Relaxed point defects in LaZn3Al2 (Cmmm)

Each is one defect in a periodic cell, named by the atoms that it adds and removes. Nearby atoms may have rearranged, and its site needn't be the most stable one. Unless it was free, the lattice is the bulk crystal's, which may come from another functional.

One Zn vacancy (Al16La8Zn23), relaxed in r2SCAN:
47
Lattice="5.6043 0 8.3842 -5.6043 0 8.3842 -5.6043 -9.4763 0" pbc="T T T"
Al -4.221 -7.097 2.058
Al -1.397 -2.372 2.094
Zn -2.802 -7.934 4.192
Zn -5.604 -6.246 4.194
La -2.802 -4.742 4.192
Zn 0 -3.252 4.201
Zn -2.802 -1.519 4.192
La 0 -0.004 4.175
Al -7.001 -7.113 6.295
Al -4.208 -7.113 6.295
Al -1.383 -7.097 6.326
Zn -5.604 -4.739 6.297
Al -4.207 -2.372 6.29
Al -1.399 -2.374 6.286
Al 1.399 -2.374 6.286
Zn -2.785 -0.003 6.281
Zn 2.785 -0.003 6.281
Zn 0 -4.781 6.351
La -5.604 -9.47 8.384
La 0 -9.442 8.384
Zn -8.428 -7.954 8.384
Zn -2.781 -7.954 8.384
Zn -5.604 -6.247 8.384
La -2.749 -4.759 8.384
La 2.749 -4.759 8.384
Zn -5.604 -3.229 8.384
Zn 0 -3.212 8.384
Zn -2.806 -1.519 8.384
Zn 2.806 -1.519 8.384
Al -1.383 -7.097 10.442
Zn 0 -4.781 10.417
Al -7.001 -7.113 10.474
Al -4.208 -7.113 10.474
Zn -5.604 -4.739 10.472
Al -4.207 -2.372 10.478
Al -1.399 -2.374 10.483
Al 1.399 -2.374 10.483
Zn -2.785 -0.003 10.487
Zn 2.785 -0.003 10.487
Zn -2.802 -7.934 12.576
Zn -5.604 -6.246 12.574
La -2.802 -4.742 12.576
Zn 0 -3.252 12.568
Zn -2.802 -1.519 12.576
La 0 -0.004 12.594
Al -4.221 -7.097 14.71
Al -1.397 -2.372 14.674
